Relaxed crystal structures

BePtSe3 (P63/mmc), relaxed in r2SCAN+rVV10:
{"group": "P6_3/mmc", "cell": {"a": 3.686, "c": 18.348}, "sites": [["Be", "2c", "1/3", "2/3", 0.25], ["Pt", "2a", 0, 0, 0], ["Se", "2b", 0, 0, 0.25], ["Se", "4f", "1/3", "2/3", 0.072]]}

BePtSe3 (C2/m), relaxed in r2SCAN+rVV10:
{"group": "C2/m", "cell": {"a": 15.264, "b": 3.658, "c": 7.855, "beta": 106.69}, "sites": [["Be", "4i", 0.0603, 0, 0.8902], ["Pt", "4i", 0.3368, 0, 0.6705], ["Se", "4i", 0.1783, 0, 0.1209], ["Se", "4i", 0.4898, 0, 0.2456], ["Se", "4i", 0.8326, 0, 0.4512]]}

BePtSe3 (C2/m), relaxed in r2SCAN+rVV10:
{"group": "C2/m", "cell": {"a": 6.344, "b": 10.841, "c": 6.031, "beta": 111.65}, "sites": [["Be", "4i", 0.6174, 0, 0.3002], ["Pt", "4g", 0, 0.1677, 0], ["Se", "4i", 0.2512, 0, 0.2595], ["Se", "8j", 0.2675, 0.3217, 0.2563]]}

BePtSe3 (P3m1), relaxed in r2SCAN+rVV10:
{"group": "P3m1", "cell": {"a": 3.696, "c": 133.22}, "sites": [["Pt", "1a", 0, 0, 0], ["Pt", "1a", 0, 0, 0.0393], ["Pt", "1a", 0, 0, 0.0795], ["Pt", "1a", 0, 0, 0.1199], ["Pt", "1a", 0, 0, 0.1604], ["Pt", "1a", 0, 0, 0.201], ["Pt", "1a", 0, 0, 0.2416], ["Pt", "1a", 0, 0, 0.2822], ["Pt", "1a", 0, 0, 0.3228], ["Pt", "1a", 0, 0, 0.3633], ["Pt", "1a", 0, 0, 0.4039], ["Pt", "1a", 0, 0, 0.4445], ["Pt", "1a", 0, 0, 0.4851], ["Pt", "1a", 0, 0, 0.5256], ["Pt", "1a", 0, 0, 0.566], ["Pt", "1a", 0, 0, 0.6058], ["Se", "1b", "1/3", "2/3", 0.0099], ["Se", "1b", "1/3", "2/3", 0.0492], ["Se", "1b", "1/3", "2/3", 0.0894], ["Se", "1b", "1/3", "2/3", 0.1298], ["Se", "1b", "1/3", "2/3", 0.1703], ["Se", "1b", "1/3", "2/3", 0.2109], ["Se", "1b", "1/3", "2/3", 0.2515], ["Se", "1b", "1/3", "2/3", 0.292], ["Se", "1b", "1/3", "2/3", 0.3326], ["Se", "1b", "1/3", "2/3", 0.3732], ["Se", "1b", "1/3", "2/3", 0.4138], ["Se", "1b", "1/3", "2/3", 0.4544], ["Se", "1b", "1/3", "2/3", 0.4949], ["Se", "1b", "1/3", "2/3", 0.5355], ["Se", "1b", "1/3", "2/3", 0.5759], ["Se", "1b", "1/3", "2/3", 0.6156], ["Se", "1c", "2/3", "1/3", 0.9901], ["Se", "1c", "2/3", "1/3", 0.0294], ["Se", "1c", "2/3", "1/3", 0.0696], ["Se", "1c", "2/3", "1/3", 0.11], ["Se", "1c", "2/3", "1/3", 0.1505], ["Se", "1c", "2/3", "1/3", 0.1911], ["Se", "1c", "2/3", "1/3", 0.2317], ["Se", "1c", "2/3", "1/3", 0.2723], ["Se", "1c", "2/3", "1/3", 0.3129], ["Se", "1c", "2/3", "1/3", 0.3535], ["Se", "1c", "2/3", "1/3", 0.394], ["Se", "1c", "2/3", "1/3", 0.4346], ["Se", "1c", "2/3", "1/3", 0.4752], ["Se", "1c", "2/3", "1/3", 0.5157], ["Se", "1c", "2/3", "1/3", 0.5561], ["Se", "1c", "2/3", "1/3", 0.5956], ["Be", "1b", "1/3", "2/3", 0.6323], ["Se", "1c", "2/3", "1/3", 0.6377], ["Be", "1c", "2/3", "1/3", 0.6545], ["Se", "1a", 0, 0, 0.6599], ["Be", "1a", 0, 0, 0.6768], ["Se", "1c", "2/3", "1/3", 0.6822], ["Be", "1c", "2/3", "1/3", 0.699], ["Se", "1b", "1/3", "2/3", 0.7044], ["Be", "1b", "1/3", "2/3", 0.7212], ["Se", "1a", 0, 0, 0.7266], ["Be", "1a", 0, 0, 0.7434], ["Se", "1c", "2/3", "1/3", 0.7488], ["Be", "1c", "2/3", "1/3", 0.7656], ["Se", "1b", "1/3", "2/3", 0.771], ["Be", "1b", "1/3", "2/3", 0.7878], ["Se", "1a", 0, 0, 0.7932], ["Be", "1a", 0, 0, 0.81], ["Se", "1c", "2/3", "1/3", 0.8154], ["Be", "1c", "2/3", "1/3", 0.8322], ["Se", "1b", "1/3", "2/3", 0.8376], ["Be", "1b", "1/3", "2/3", 0.8544], ["Se", "1a", 0, 0, 0.8598], ["Be", "1a", 0, 0, 0.8766], ["Se", "1c", "2/3", "1/3", 0.882], ["Be", "1c", "2/3", "1/3", 0.8988], ["Se", "1b", "1/3", "2/3", 0.9042], ["Be", "1b", "1/3", "2/3", 0.921], ["Se", "1a", 0, 0, 0.9263], ["Be", "1a", 0, 0, 0.9432], ["Se", "1c", "2/3", "1/3", 0.9485], ["Be", "1c", "2/3", "1/3", 0.9655], ["Se", "1b", "1/3", "2/3", 0.9706]]}

BePtSe3 (Pnma), relaxed in r2SCAN+rVV10:
{"group": "Pnma", "cell": {"a": 80.61, "b": 3.701, "c": 5.211}, "sites": [["Pt", "4c", 0.0201, 0.75, -0.0028], ["Pt", "4c", 0.0604, 0.25, -0.0086], ["Pt", "4c", 0.1008, 0.75, -0.0174], ["Pt", "4c", 0.1413, 0.25, -0.0131], ["Se", "4c", 0.0068, 0.25, 0.249], ["Se", "4c", 0.0471, 0.75, 0.2429], ["Se", "4c", 0.0874, 0.25, 0.2354], ["Se", "4c", 0.1276, 0.75, 0.2356], ["Se", "4c", 0.0335, 0.25, 0.7472], ["Se", "4c", 0.0735, 0.75, 0.7353], ["Se", "4c", 0.1146, 0.25, 0.7454], ["Se", "4c", 0.1501, 0.75, 0.7027], ["Se", "4c", 0.1704, 0.25, 0.2291], ["Se", "4c", 0.1945, 0.75, 0.73], ["Se", "4c", 0.216, 0.25, 0.2292], ["Se", "4c", 0.239, 0.75, 0.7293], ["Be", "4c", 0.1727, 0.75, 0.4745], ["Be", "4c", 0.1933, 0.25, -0.0242], ["Be", "4c", 0.2167, 0.75, 0.4771], ["Be", "4c", 0.2385, 0.25, -0.0229]]}

BePtSe3 (Pm), relaxed in r2SCAN+rVV10:
{"group": "Pm", "cell": {"a": 7, "b": 3.637, "c": 8.878, "beta": 85.08}, "sites": [["Be", "1a", 0.014, 0, 0], ["Be", "1a", 0.4543, 0, -0.0034], ["Se", "1a", 0.218, 0, 0.1736], ["Se", "1a", 0.7223, 0, 0.107], ["Se", "1b", 0.0765, 0.5, 0.8563], ["Se", "1b", 0.4227, 0.5, 0.8538], ["Pt", "1b", 0.2678, 0.5, 0.348], ["Pt", "1b", 0.6935, 0.5, 0.2957], ["Se", "1a", 0.3163, 0, 0.522], ["Se", "1a", 0.6777, 0, 0.4778]]}

BePtSe3 (Cmcm), relaxed in r2SCAN+rVV10:
{"group": "Cmcm", "cell": {"a": 3.724, "b": 12.015, "c": 9.623}, "sites": [["Pt", "4a", 0, 0, 0], ["Be", "4c", 0, 0.4645, 0.25], ["Se", "4c", 0, 0.0811, 0.25], ["Se", "8f", 0, 0.3674, 0.0577]]}

BeTiSe3 (Cmcm), relaxed in r2SCAN+rVV10:
{"group": "Cmcm", "cell": {"a": 3.541, "b": 12.698, "c": 9.686}, "sites": [["Ti", "4a", 0, 0, 0], ["Be", "4c", 0, 0.4722, 0.25], ["Se", "4c", 0, 0.0823, 0.25], ["Se", "8f", 0, 0.367, 0.0685]]}

BePtSe3 (P3m1), relaxed in r2SCAN+rVV10:
{"group": "P3m1", "cell": {"a": 3.701, "c": 41.201}, "sites": [["Pt", "1a", 0, 0, 0], ["Pt", "1a", 0, 0, 0.1264], ["Pt", "1a", 0, 0, 0.2557], ["Pt", "1a", 0, 0, 0.3856], ["Pt", "1a", 0, 0, 0.5141], ["Se", "1b", "1/3", "2/3", 0.0318], ["Se", "1b", "1/3", "2/3", 0.1583], ["Se", "1b", "1/3", "2/3", 0.2876], ["Se", "1b", "1/3", "2/3", 0.4176], ["Se", "1b", "1/3", "2/3", 0.5457], ["Se", "1c", "2/3", "1/3", 0.9681], ["Se", "1c", "2/3", "1/3", 0.0946], ["Se", "1c", "2/3", "1/3", 0.2239], ["Se", "1c", "2/3", "1/3", 0.3536], ["Se", "1c", "2/3", "1/3", 0.4814], ["Be", "1b", "1/3", "2/3", 0.6002], ["Se", "1c", "2/3", "1/3", 0.6168], ["Be", "1c", "2/3", "1/3", 0.6724], ["Se", "1b", "1/3", "2/3", 0.6893], ["Be", "1b", "1/3", "2/3", 0.7444], ["Se", "1a", 0, 0, 0.7611], ["Be", "1a", 0, 0, 0.8163], ["Se", "1c", "2/3", "1/3", 0.8329], ["Be", "1c", "2/3", "1/3", 0.8883], ["Se", "1b", "1/3", "2/3", 0.9045]]}

BePtSe3 (R3m), relaxed in r2SCAN+rVV10:
{"group": "R3m", "cell": {"a": 3.698, "c": 98.786}, "sites": [["Be", "3a", 0, 0, 0], ["Be", "3a", 0, 0, 0.0901], ["Be", "3a", 0, 0, 0.3633], ["Be", "3a", 0, 0, 0.7266], ["Pt", "3a", 0, 0, 0.136], ["Pt", "3a", 0, 0, 0.1893], ["Pt", "3a", 0, 0, 0.2435], ["Pt", "3a", 0, 0, 0.297], ["Se", "3a", 0, 0, 0.0668], ["Se", "3a", 0, 0, 0.3401], ["Se", "3a", 0, 0, 0.4561], ["Se", "3a", 0, 0, 0.5093], ["Se", "3a", 0, 0, 0.5635], ["Se", "3a", 0, 0, 0.6168], ["Se", "3a", 0, 0, 0.7035], ["Se", "3a", 0, 0, 0.7636], ["Se", "3a", 0, 0, 0.816], ["Se", "3a", 0, 0, 0.8693], ["Se", "3a", 0, 0, 0.9235], ["Se", "3a", 0, 0, 0.9771]]}
